Relaxed structures from a DFT study of S substituting for Al at the coincidence interface of Al3Sc(111) with O-terminated α-quartz SiO2(0001)

They can include metastable forms and reference structures, such as a clean host or a free molecule. Learned potentials proposed many of the starting structures, and made any amorphous part.

A periodic cell (Al80SSc27), relaxed in r2SCAN:
108
Lattice="12.2598 0 0 0 12.2598 0 0 0 12.2598" pbc="T T T"
Al 6.116 2.041 0.001
Sc 8.17 8.173 0.001
Sc 12.257 8.173 0.011
Sc 12.253 0.079 0.082
Sc 12.252 4.006 0.083
Al 6.116 0.001 2.043
Al 4.099 2.042 2.045
Al 8.131 2.041 2.043
Al 2.143 4.119 2.043
Al 6.117 4.083 2.044
Al 10.141 4.106 2.045
Al 4.1 6.143 2.044
Al 8.174 6.131 2.045
Al 12.244 6.106 2.044
Al 2.04 8.171 2.044
Al 6.127 8.173 2.045
Al 10.209 8.173 2.044
Al 4.098 10.2 2.044
Al 8.173 10.214 2.044
Al 12.245 10.241 2.044
Al 2.143 12.224 2.045
Al 10.14 12.242 2.045
S 0.507 2.052 2.054
Sc 12.253 0.08 4.007
Sc 12.252 4.003 4.005
Al 2.143 2.041 4.122
Al 6.116 2.042 4.085
Al 10.138 2.042 4.109
Sc 4.091 4.094 4.097
Sc 8.145 4.092 4.094
Al 2.031 6.119 4.095
Al 6.128 6.136 4.091
Al 10.212 6.12 4.09
Sc 4.082 8.171 4.092
Sc 8.171 8.174 4.088
Sc 12.256 8.174 4.078
Al 2.032 10.223 4.095
Al 6.127 10.208 4.093
Al 10.213 10.226 4.091
Sc 4.089 12.25 4.097
Sc 8.144 12.252 4.094
Al 4.101 2.042 6.145
Al 8.171 2.043 6.133
Al 12.248 2.042 6.109
Al 2.03 4.091 6.122
Al 6.128 4.089 6.137
Al 10.211 4.088 6.121
Al 4.078 6.134 6.137
Al 8.175 6.13 6.132
Al 12.253 6.113 6.115
Al 2.032 8.173 6.13
Al 6.127 8.172 6.135
Al 10.22 8.171 6.126
Al 4.078 10.21 6.136
Al 8.173 10.214 6.133
Al 12.254 10.23 6.117
Al 2.031 12.251 6.123
Al 6.127 12.255 6.137
Al 10.213 12.257 6.122
Sc 8.17 -0.001 8.175
Sc 12.257 0.008 8.175
Al 2.038 2.042 8.174
Al 6.128 2.043 8.174
Al 10.209 2.043 8.173
Sc 4.083 4.09 8.173
Sc 8.17 4.086 8.175
Sc 12.256 4.077 8.175
Al 2.03 6.128 8.174
Al 6.128 6.133 8.174
Al 10.22 6.124 8.174
Sc 4.075 8.171 8.173
Sc 8.182 8.172 8.174
Sc 12.251 8.172 8.174
Al 2.031 10.216 8.175
Al 6.126 10.212 8.174
Al 10.22 10.22 8.175
Sc 4.082 12.254 8.173
Al 4.098 2.042 10.202
Al 8.172 2.042 10.216
Al 12.25 2.042 10.242
Al 2.031 4.092 10.224
Al 6.127 4.09 10.21
Al 10.213 4.09 10.228
Al 4.078 6.135 10.211
Al 8.175 6.13 10.215
Al 12.254 6.114 10.231
Al 2.032 8.172 10.219
Al 6.125 8.172 10.213
Al 10.22 8.172 10.223
Al 4.078 10.21 10.211
Al 8.173 10.215 10.215
Al 12.254 10.23 10.232
Al 2.032 12.251 10.224
Al 6.126 12.254 10.21
Al 10.213 12.255 10.229
Al 2.143 2.043 12.225
Al 10.139 2.043 12.245
Sc 4.09 4.094 12.252
Sc 8.145 4.091 12.254
Al 2.031 6.12 12.253
Al 6.127 6.135 12.257
Al 10.213 6.12 12.258
Sc 4.081 8.171 12.256
Al 2.031 10.223 12.252
Al 6.125 10.209 12.256
Al 10.213 10.226 12.258
Sc 4.088 12.25 12.251
Sc 8.143 12.254 12.254

A periodic cell (Al59O48SSc20Si20), relaxed in r2SCAN with the first 24 atoms held:
148
Lattice="8.6688 5.0049 0 -8.6688 5.0049 0 -0.9895 0.6145 26.0755" pbc="T T T"
Si -1.861 3.516 21.544
Si -6.321 6.066 21.567
Si 2.376 6.011 21.687
Si -1.43 8.113 21.749
O 2.099 2.583 21.96
O -2.145 4.993 22.058
O 1.904 7.372 22.425
O -1.345 9.436 22.685
O -1.459 2.54 22.798
O 2.559 5.065 23.048
O -6.461 5.19 22.994
O -0.917 7.055 22.97
Al 2.22 3.282 23.623
Al -2.137 5.674 23.707
Al 2.312 8.431 23.849
Sc 6.624 5.895 24.072
Al -0.446 3.307 24.202
Sc 0.767 5.935 24.161
Al -0.732 8.459 24.285
Al -3.807 3.241 24.42
Al 3.835 5.717 24.376
Sc -4.898 5.806 24.434
Al -7.719 5.936 24.428
Al -3.647 8.241 24.405
Sc -1.073 3.578 0.394
Al 3.323 6.008 0.432
Sc 1.821 8.468 0.439
Al 0.348 1.047 0.51
Al 1.843 3.571 0.496
Al 0.37 6.022 0.497
Al -1.109 8.553 0.477
Al -3.961 3.527 0.637
Sc 4.678 3.485 0.647
Al -5.409 5.991 0.587
Al 6.183 6.007 0.572
Al -2.53 6.053 0.616
Al -1.062 1.845 2.863
Sc 1.821 1.839 2.882
Al -5.421 4.323 2.897
Al -2.502 4.317 2.893
Al 0.37 4.34 2.858
Al 3.242 4.345 2.899
Al 6.156 4.34 2.927
Al -3.956 6.825 2.933
Al 1.818 6.833 2.871
Sc 4.7 6.819 2.912
Sc -1.062 6.853 2.876
Al 0.376 9.35 2.867
Al -2.506 2.654 5.247
Al 0.379 2.656 5.239
Al -6.847 5.144 5.239
Al -1.062 5.16 5.239
Sc 7.6 5.159 5.247
Al -2.509 7.645 5.249
Al 0.39 7.659 5.233
Al 3.266 2.651 5.252
Sc -3.955 5.135 5.258
Sc 1.83 5.163 5.261
Al 4.712 5.155 5.272
Al 3.273 7.646 5.282
Al 0.356 0.954 7.604
Sc -1.062 3.492 7.578
Al 1.817 3.492 7.609
Sc 4.701 3.457 7.61
Al -5.402 5.949 7.578
Al -2.539 5.942 7.608
Al 0.386 5.965 7.614
Al 6.136 5.984 7.634
Sc 1.825 8.444 7.628
Al -1.051 8.451 7.552
Al -3.952 3.453 7.667
Al 3.28 5.966 7.704
Al -1.037 1.805 9.88
Sc 1.841 1.83 9.881
Al 6.282 4.321 9.874
Al -3.957 6.701 9.899
Sc -1.074 6.797 9.914
Al -5.402 4.266 9.959
Al 0.374 9.317 9.987
Al -2.443 4.234 10.124
Al 0.377 4.31 10.061
Sc 4.741 6.775 10.132
Al 3.274 4.216 10.15
Al 1.788 6.721 10.248
S 4.974 4.757 11.866
Al -2.564 7.659 12.008
Al -6.956 5.312 12.092
Al 2.167 2.933 12.468
Sc -4.12 4.887 12.465
Al 2.547 7.895 12.505
Al -0.067 6.75 12.588
Sc -0.81 1.864 12.735
O 0.6 3.299 13.342
O -8.387 5.245 13.348
O -3.39 6.692 13.288
O -4.583 2.993 13.459
O 1.114 7.817 13.738
O -2.369 1.593 13.817
O -0.532 5.594 13.812
O 3.174 3.124 13.902
Si 0.21 4.382 14.524
Si 4.925 7.03 14.501
Si -4.34 7.23 14.508
Si 0.475 9.133 14.522
O 3.932 5.849 15.013
O -4.916 5.825 15.126
O -0.929 8.637 15.122
O 1.468 4.923 15.361
O -0.748 3.478 15.463
O -3.423 7.952 15.611
O -7.303 4.833 15.671
O -3.345 2.912 15.803
Si 2.763 5.525 16.092
Si -5.975 5.514 16.32
Si -2.041 8.421 16.279
Si -1.963 3.338 16.514
O 2.354 6.93 16.812
O 6.348 4.829 17
O -2.242 4.792 17.127
O -6.234 6.896 17.126
O 3.235 4.444 17.207
O -5.385 4.412 17.324
O -1.519 7.325 17.346
O -1.519 2.246 17.627
Si 2.834 7.992 17.932
Si 2.808 3.155 18.093
Si -1.676 5.914 18.124
Si 6.98 5.738 18.174
O -0.276 10.081 18.58
O -0.237 5.453 18.681
O 4.12 7.385 18.676
O 1.5 3.507 18.963
O 1.632 8.26 18.977
O -4.635 7.808 19.096
O -2.746 6.013 19.316
O 5.991 5.732 19.462
Si 0.447 4.439 19.746
Si 0.566 9.246 19.679
Si 4.843 6.757 19.963
Si -3.793 6.896 20.151
O -0.657 3.5 20.445
O -0.406 8.257 20.518
O -7.371 5.36 20.575
O 1.169 5.384 20.846
O -3.19 2.914 20.85
O 3.74 5.979 20.853
O -4.819 5.925 20.952
O -2.912 7.809 21.178

A periodic cell (Al59O48SSc20Si20), relaxed in r2SCAN with the first 24 atoms held:
148
Lattice="8.6688 5.0049 0 -8.6688 5.0049 0 -0.9895 0.6145 26.0755" pbc="T T T"
Si -1.861 3.516 21.544
Si -6.321 6.066 21.567
Si 2.376 6.011 21.687
Si -1.43 8.113 21.749
O 2.099 2.583 21.96
O -2.145 4.993 22.058
O 1.904 7.372 22.425
O -1.345 9.436 22.685
O -1.459 2.54 22.798
O 2.559 5.065 23.048
O -6.461 5.19 22.994
O -0.917 7.055 22.97
Al 2.22 3.282 23.623
Al -2.137 5.674 23.707
Al 2.312 8.431 23.849
Sc 6.624 5.895 24.072
Al -0.446 3.307 24.202
Sc 0.767 5.935 24.161
Al -0.732 8.459 24.285
Al -3.807 3.241 24.42
Al 3.835 5.717 24.376
Sc -4.898 5.806 24.434
Al -7.719 5.936 24.428
Al -3.647 8.241 24.405
Sc -1.06 3.598 0.396
Al 3.334 6.028 0.429
Sc 1.833 8.487 0.443
Al 0.36 1.067 0.511
Al 1.856 3.591 0.495
Al 0.381 6.042 0.499
Al -1.097 8.572 0.48
Al -3.946 3.55 0.641
Al -5.4 6.015 0.584
Al 6.196 6.025 0.572
Al -2.516 6.073 0.616
Sc 4.692 3.504 0.652
Al -1.04 1.881 2.861
Sc 1.843 1.875 2.883
Al -5.399 4.359 2.901
Al -2.478 4.351 2.898
Al 0.389 4.374 2.865
Al 3.261 4.381 2.902
Al 6.176 4.377 2.928
Al -3.937 6.855 2.937
Sc -1.041 6.891 2.882
Al 1.841 6.867 2.875
Sc 4.721 6.853 2.912
Al 0.399 9.386 2.867
Al -2.468 2.703 5.243
Al 0.415 2.701 5.249
Al -6.82 5.203 5.246
Al -1.03 5.202 5.243
Sc 7.632 5.216 5.236
Al 0.416 7.714 5.239
Al 3.293 2.702 5.259
Sc -3.922 5.19 5.264
Sc 1.853 5.206 5.27
Al 4.742 5.205 5.282
Al -2.48 7.703 5.264
Al 3.301 7.695 5.272
Al 0.396 1.021 7.602
Al -3.898 3.486 7.611
Sc -1.019 3.532 7.601
Sc 4.72 3.536 7.644
Al -5.373 6.039 7.578
Al -2.495 6.01 7.62
Al 0.41 6.025 7.608
Al 6.196 6.026 7.625
Al -1.028 8.533 7.567
Sc 1.866 8.524 7.635
Al 1.851 3.538 7.655
Al 3.307 6.029 7.668
Al -5.264 4.356 9.842
Sc 1.924 1.819 9.948
Al 6.296 4.402 9.907
Al -3.841 6.814 9.938
Sc -1.018 6.841 9.908
Al 0.34 9.355 9.904
Al -0.985 1.812 9.991
Sc 4.748 6.878 10.023
Al -2.316 4.258 10.11
Al 0.461 4.344 10.052
Al 3.289 4.358 10.232
Al 1.813 6.811 10.232
Al -2.46 7.656 12.147
Al 5.161 4.977 12.249
S -6.357 5.585 12.201
Sc -3.934 4.94 12.328
Al 2.415 8.212 12.38
Al 2.301 3.023 12.519
Al 0.02 6.84 12.524
Sc -1.036 2.01 12.903
O 0.712 3.226 13.347
O -3.255 6.542 13.398
O -4.822 3.215 13.498
O 5.608 6.312 13.455
O 1.014 8.125 13.545
O -9.136 5.347 13.559
O -0.229 5.647 13.762
O 3.319 3.123 13.943
Si 4.51 7.043 14.42
Si 0.21 4.311 14.464
Si 0.275 9.283 14.479
Si -4.246 7.152 14.55
O 3.443 5.938 14.943
O -1.078 3.391 14.99
O -4.895 5.814 15.199
O -0.781 8.408 15.327
O -7.404 5.058 15.497
O -3.437 2.705 15.704
O 1.223 4.626 15.674
O -3.363 7.887 15.662
Si 2.537 5.416 16.198
Si -2.048 3.247 16.319
Si -6.061 5.508 16.269
Si -1.998 8.322 16.368
O -2.192 4.706 16.97
O 6.369 4.77 16.995
O 2.138 6.759 17.012
O -5.562 4.26 17.147
O 3.266 4.363 17.193
O -6.266 6.82 17.198
O -1.459 2.199 17.404
O -1.591 7.245 17.496
Si 2.736 7.93 17.954
Si 2.838 3.087 18.114
Si 7.003 5.746 18.105
Si -1.715 5.763 18.111
O 4.098 7.421 18.642
O -0.259 10.108 18.558
O -0.273 5.323 18.667
O 1.563 3.487 19.014
O -4.576 7.728 19.072
O 1.641 8.293 19.068
O -2.824 5.78 19.28
O 6.009 5.825 19.384
Si 0.549 9.29 19.698
Si 0.467 4.391 19.767
Si 4.83 6.794 19.93
Si -3.767 6.784 20.126
O -0.636 3.456 20.469
O -0.419 8.295 20.519
O -7.412 5.417 20.586
O -3.195 2.931 20.838
O 1.163 5.389 20.84
O 3.733 5.998 20.822
O -4.829 5.881 20.954
O -2.866 7.714 21.118

A periodic cell (Al59O48SSc20Si20), relaxed in r2SCAN with the first 24 atoms held:
148
Lattice="8.6688 5.0049 0 -8.6688 5.0049 0 -0.9895 0.6145 26.0755" pbc="T T T"
Si -1.861 3.516 21.544
Si -6.321 6.066 21.567
Si 2.376 6.011 21.687
Si -1.43 8.113 21.749
O 2.099 2.583 21.96
O -2.145 4.993 22.058
O 1.904 7.372 22.425
O -1.345 9.436 22.685
O -1.459 2.54 22.798
O 2.559 5.065 23.048
O -6.461 5.19 22.994
O -0.917 7.055 22.97
Al 2.22 3.282 23.623
Al -2.137 5.674 23.707
Al 2.312 8.431 23.849
Sc 6.624 5.895 24.072
Al -0.446 3.307 24.202
Sc 0.767 5.935 24.161
Al -0.732 8.459 24.285
Al -3.807 3.241 24.42
Al 3.835 5.717 24.376
Sc -4.898 5.806 24.434
Al -7.719 5.936 24.428
Al -3.647 8.241 24.405
Sc -1.088 3.559 0.403
Al 3.308 5.991 0.431
Sc 1.806 8.451 0.437
Al 0.332 1.03 0.51
Al 1.825 3.554 0.5
Al 0.351 6.006 0.495
Al -1.124 8.537 0.48
Al -3.977 3.508 0.632
Sc 4.66 3.464 0.64
Al -5.423 5.97 0.59
Al -2.545 6.034 0.62
Al 6.166 5.99 0.57
Al -1.09 1.813 2.861
Sc 1.794 1.809 2.884
Al -5.447 4.292 2.897
Al -2.529 4.287 2.899
Al 0.34 4.308 2.862
Al 3.216 4.314 2.894
Al 6.129 4.309 2.921
Al -3.983 6.791 2.933
Sc -1.09 6.821 2.882
Al 1.792 6.801 2.866
Sc 4.674 6.787 2.903
Al 0.351 9.32 2.865
Al 0.337 2.613 5.248
Al -6.886 5.116 5.239
Sc 7.568 5.12 5.237
Al 0.351 7.619 5.226
Al -2.54 2.613 5.252
Al 3.224 2.608 5.253
Sc -3.991 5.104 5.271
Al -1.101 5.11 5.25
Sc 1.786 5.114 5.253
Al 4.674 5.112 5.265
Al -2.544 7.608 5.255
Al 3.236 7.606 5.258
Al 0.307 0.893 7.612
Al -3.992 3.397 7.625
Sc -1.121 3.412 7.621
Al 1.748 3.391 7.605
Sc 4.645 3.418 7.612
Al -5.444 5.903 7.61
Al -2.57 5.903 7.64
Al 0.337 5.899 7.613
Al 6.112 5.907 7.602
Al -1.118 8.407 7.561
Sc 1.78 8.405 7.576
Al 3.198 5.897 7.653
Al -5.436 4.184 9.916
Al 6.193 4.21 9.884
Al 0.271 9.196 9.877
Al -1.113 1.658 10.015
Sc 1.8 1.655 9.987
Al 3.178 4.117 10.013
Al 0.367 4.195 10.005
Al -3.965 6.693 9.986
Sc -1.064 6.691 9.952
Sc 4.667 6.712 9.969
Al 1.726 6.741 10.069
Al -2.465 4.136 10.235
S 3.314 5.546 11.925
Al -7.534 5.197 12.162
Al -2.483 7.555 12.165
Al 2.217 3.011 12.415
Al 5.514 5.05 12.4
Sc -4.285 4.796 12.454
Al 0.139 7.136 12.512
Sc -1.027 2.437 12.814
O 0.703 3.604 13.217
O 0.958 8.628 13.317
O -3.361 6.466 13.36
O -0.077 0.772 13.538
O -4.605 3.274 13.609
O 5.905 6.395 13.581
O 3.231 3.049 13.847
O 0 6.045 13.883
Si 0.318 4.604 14.452
Si 4.701 7.107 14.477
Si -4.313 7.152 14.503
Si 0.263 9.52 14.528
O -0.965 3.656 14.993
O 3.709 5.937 15.026
O -0.947 8.685 15.147
O -4.985 5.834 15.179
O 1.386 4.721 15.646
O -3.427 7.935 15.598
O -7.458 5.074 15.699
O -3.274 2.738 15.799
Si 2.682 5.517 16.204
Si -1.895 3.342 16.333
Si -6.062 5.586 16.35
Si -2.069 8.432 16.288
O 2.223 6.899 16.925
O -2.127 4.762 17.034
O 6.332 4.848 16.996
O -6.225 6.945 17.205
O -5.511 4.399 17.273
O 3.316 4.49 17.289
O -1.544 7.325 17.342
O -1.28 2.243 17.37
Si 2.769 8.008 17.964
Si 7.043 5.813 18.08
Si -1.685 5.898 18.091
Si 2.833 3.202 18.152
O -0.257 10.102 18.546
O -0.262 5.488 18.717
O 4.108 7.467 18.663
O 1.51 3.57 18.987
O 1.629 8.285 19.062
O -2.819 5.952 19.232
O -4.627 7.837 19.158
O 6.051 5.915 19.361
Si 0.543 9.288 19.691
Si 0.429 4.464 19.765
Si 4.832 6.816 19.936
Si -3.791 6.855 20.145
O -0.676 3.496 20.425
O -0.438 8.295 20.504
O -7.414 5.409 20.59
O 3.724 5.993 20.8
O -3.219 2.934 20.885
O 1.137 5.392 20.885
O -4.829 5.893 20.94
O -2.891 7.746 21.168

A periodic cell (Al59O48SSc20Si20), relaxed in r2SCAN with the first 24 atoms held:
148
Lattice="8.6688 5.0049 0 -8.6688 5.0049 0 -0.9895 0.6145 26.0755" pbc="T T T"
Si -1.861 3.516 21.544
Si -6.321 6.066 21.567
Si 2.376 6.011 21.687
Si -1.43 8.113 21.749
O 2.099 2.583 21.96
O -2.145 4.993 22.058
O 1.904 7.372 22.425
O -1.345 9.436 22.685
O -1.459 2.54 22.798
O 2.559 5.065 23.048
O -6.461 5.19 22.994
O -0.917 7.055 22.97
Al 2.22 3.282 23.623
Al -2.137 5.674 23.707
Al 2.312 8.431 23.849
Sc 6.624 5.895 24.072
Al -0.446 3.307 24.202
Sc 0.767 5.935 24.161
Al -0.732 8.459 24.285
Al -3.807 3.241 24.42
Al 3.835 5.717 24.376
Sc -4.898 5.806 24.434
Al -7.719 5.936 24.428
Al -3.647 8.241 24.405
Sc -1.066 3.621 0.389
Al 3.331 6.054 0.424
Sc 1.826 8.511 0.443
Al 0.353 1.09 0.507
Al 1.851 3.619 0.496
Al 0.376 6.067 0.501
Al -1.102 8.595 0.477
Al -3.951 3.57 0.641
Al -5.405 6.041 0.577
Al 6.192 6.046 0.575
Al -2.526 6.095 0.618
Sc 4.689 3.53 0.656
Al -1.049 1.922 2.862
Sc 1.834 1.917 2.874
Al -5.412 4.397 2.9
Al -2.49 4.393 2.899
Al 0.375 4.414 2.859
Al 3.251 4.425 2.901
Al 6.165 4.419 2.938
Al -3.947 6.899 2.938
Sc -1.058 6.935 2.88
Al 1.827 6.91 2.87
Sc 4.712 6.894 2.913
Al 0.385 9.428 2.869
Al 0.397 2.765 5.231
Al -6.841 5.259 5.233
Al -1.054 5.264 5.24
Al 0.396 7.767 5.226
Al -2.489 2.768 5.251
Al 3.28 2.767 5.257
Sc -3.948 5.246 5.257
Sc 1.834 5.276 5.26
Al 4.725 5.265 5.292
Sc 7.612 5.275 5.259
Al -2.5 7.758 5.28
Al 3.295 7.75 5.275
Al 0.38 1.078 7.589
Sc -1.025 3.618 7.589
Al 1.851 3.625 7.602
Al -5.401 6.09 7.576
Al -2.546 6.067 7.623
Al 0.369 6.091 7.607
Al -1.051 8.605 7.588
Sc 1.828 8.563 7.59
Al -3.945 3.606 7.656
Sc 4.724 3.613 7.678
Al 3.289 6.097 7.69
Al 6.165 6.154 7.675
Sc 1.832 1.973 9.87
Al -5.491 4.427 9.924
Sc -1.085 6.896 9.903
Al 0.39 9.398 9.947
Al -0.976 1.959 9.982
Al 0.486 4.462 9.983
Al 6.337 4.522 9.952
Al -3.967 6.834 9.968
Sc 4.742 7.01 10.091
Al 3.274 4.447 10.238
Al 1.79 6.862 10.152
S -2.308 3.465 11.549
Al -7.095 5.438 12.085
Al -2.581 7.562 12.128
Al 5.14 4.924 12.262
Sc -4.169 4.832 12.446
Al 2.406 8.003 12.441
Al 2.239 3.006 12.478
Al -0.088 6.716 12.547
Sc -1.014 1.972 13.018
O 0.664 3.302 13.345
O -8.521 5.303 13.381
O -3.374 6.488 13.401
O -4.816 2.988 13.543
O 5.715 6.084 13.62
O 1.008 7.851 13.69
O -0.479 5.606 13.842
O 3.222 3.091 13.95
Si 0.124 4.309 14.502
Si 4.566 6.875 14.483
Si -4.354 7.112 14.547
Si 0.359 9.134 14.499
O 3.479 5.794 14.993
O -1.042 3.248 15.068
O -5.035 5.744 15.131
O -1.031 8.613 15.116
O 1.149 4.681 15.685
O -7.43 4.794 15.684
O -3.476 7.8 15.701
O -3.431 2.604 15.759
Si 2.501 5.386 16.22
Si -6.073 5.413 16.323
Si -2.077 8.289 16.305
Si -2.044 3.139 16.376
O -2.183 4.606 17.007
O 2.164 6.771 16.998
O 6.296 4.655 17.097
O -5.447 4.246 17.23
O 3.187 4.319 17.219
O -6.291 6.756 17.204
O -1.49 7.15 17.288
O -1.462 2.087 17.455
Si 2.794 7.892 17.98
Si 2.798 3.032 18.126
Si -1.678 5.74 18.057
Si 6.997 5.64 18.161
O -0.244 5.315 18.647
O 4.141 7.314 18.64
O -0.246 10.008 18.555
O 1.526 3.411 19.034
O -4.596 7.711 19.066
O 1.704 8.257 19.104
O -2.78 5.852 19.23
O 6.05 5.756 19.473
Si 0.586 9.241 19.713
Si 0.469 4.378 19.763
Si 4.861 6.745 19.962
Si -3.76 6.788 20.115
O -0.645 3.463 20.468
O -0.39 8.257 20.536
O -7.404 5.402 20.581
O -3.19 2.929 20.828
O 1.183 5.382 20.818
O -4.823 5.882 20.944
O 3.752 5.98 20.857
O -2.865 7.724 21.108

A periodic cell (Al59O48SSc20Si20), relaxed in r2SCAN with the first 24 atoms held:
148
Lattice="8.6688 5.0049 0 -8.6688 5.0049 0 -0.9895 0.6145 26.0755" pbc="T T T"
Si -1.861 3.516 21.544
Si -6.321 6.066 21.567
Si 2.376 6.011 21.687
Si -1.43 8.113 21.749
O 2.099 2.583 21.96
O -2.145 4.993 22.058
O 1.904 7.372 22.425
O -1.345 9.436 22.685
O -1.459 2.54 22.798
O 2.559 5.065 23.048
O -6.461 5.19 22.994
O -0.917 7.055 22.97
Al 2.22 3.282 23.623
Al -2.137 5.674 23.707
Al 2.312 8.431 23.849
Sc 6.624 5.895 24.072
Al -0.446 3.307 24.202
Sc 0.767 5.935 24.161
Al -0.732 8.459 24.285
Al -3.807 3.241 24.42
Al 3.835 5.717 24.376
Sc -4.898 5.806 24.434
Al -7.719 5.936 24.428
Al -3.647 8.241 24.405
Sc -1.064 3.632 0.387
Al 3.335 6.063 0.424
Sc 1.831 8.518 0.443
Al 0.359 1.099 0.509
Al 1.855 3.625 0.497
Al 0.379 6.074 0.497
Al -1.097 8.604 0.474
Al -3.948 3.58 0.645
Al -5.403 6.052 0.576
Al -2.524 6.103 0.617
Al 6.195 6.056 0.574
Sc 4.692 3.54 0.656
Al -1.042 1.941 2.859
Sc 1.842 1.934 2.883
Al -5.401 4.416 2.903
Al -2.486 4.409 2.901
Al 0.381 4.43 2.859
Al 3.26 4.436 2.905
Al 6.17 4.435 2.931
Al -3.941 6.913 2.942
Al 1.836 6.926 2.873
Sc 4.719 6.908 2.914
Sc -1.048 6.952 2.867
Al 0.398 9.444 2.867
Al 0.402 2.786 5.242
Al -6.827 5.289 5.248
Al -1.041 5.29 5.23
Sc 7.627 5.295 5.231
Al 0.404 7.788 5.218
Al -2.48 2.782 5.256
Al 3.291 2.789 5.27
Sc -3.933 5.26 5.278
Sc 1.844 5.289 5.261
Al 4.737 5.289 5.302
Al -2.497 7.791 5.255
Al 3.292 7.771 5.263
Al -1.036 8.647 7.549
Al 0.36 1.107 7.604
Sc -1.02 3.641 7.601
Al 1.834 3.643 7.623
Al -5.376 6.116 7.61
Al 0.404 6.136 7.6
Al 6.179 6.147 7.646
Al -2.496 6.16 7.563
Sc 1.855 8.61 7.589
Al -3.912 3.605 7.672
Sc 4.718 3.642 7.696
Al 3.29 6.129 7.676
Sc 1.814 1.997 9.881
Al -5.424 4.487 9.926
Al -2.466 4.598 9.872
Sc -1.053 7.025 9.869
Al 0.401 9.474 9.92
Al 0.417 4.539 10.02
Al 6.369 4.62 9.96
Al -3.972 6.899 9.994
Al 1.783 6.905 10.13
Sc 4.71 6.996 10.075
Al 3.237 4.486 10.264
S -2.479 3.319 11.75
Al -7.119 5.406 12.077
Al -2.547 7.631 12.145
Al 5.163 4.984 12.253
Al 2.213 2.985 12.482
Al -0.112 6.679 12.522
Al 2.387 7.957 12.452
Sc -4.269 4.852 12.555
Sc -0.965 1.895 13.035
O 0.65 3.262 13.374
O -8.527 5.24 13.414
O -3.38 6.533 13.375
O -4.875 2.98 13.609
O 5.72 6.09 13.663
O 0.994 7.781 13.701
O -0.523 5.554 13.801
O 3.201 3.098 13.953
Si 0.095 4.288 14.506
Si 4.552 6.866 14.514
Si -4.357 7.136 14.537
Si 0.368 9.065 14.519
O 3.479 5.766 15.01
O -1.053 3.216 15.084
O -5.026 5.732 15.082
O -1.022 8.567 15.15
O -7.398 4.734 15.682
O 1.117 4.701 15.679
O -3.485 7.79 15.713
O -3.449 2.595 15.792
Si 2.481 5.379 16.224
Si -6.047 5.387 16.299
Si -2.086 8.273 16.328
Si -2.053 3.123 16.393
O -2.183 4.595 17.012
O 2.162 6.771 17
O 6.289 4.646 17.107
O -5.41 4.237 17.221
O 3.157 4.304 17.221
O -6.274 6.735 17.172
O -1.509 7.138 17.32
O -1.468 2.077 17.475
Si 2.808 7.889 17.975
Si 2.794 3.004 18.117
Si -1.678 5.719 18.072
Si 6.993 5.627 18.173
O -0.236 5.294 18.645
O 4.146 7.299 18.641
O -0.248 9.995 18.556
O 1.522 3.37 19.033
O -4.594 7.685 19.05
O 1.719 8.269 19.097
O -2.776 5.824 19.248
O 6.052 5.742 19.488
Si 0.592 9.237 19.714
Si 0.478 4.358 19.762
Si 4.865 6.739 19.967
Si -3.756 6.776 20.115
O -0.64 3.456 20.474
O -0.379 8.251 20.543
O -7.403 5.404 20.58
O -3.188 2.93 20.824
O 1.197 5.37 20.806
O 3.757 5.98 20.867
O -4.822 5.879 20.95
O -2.861 7.724 21.097
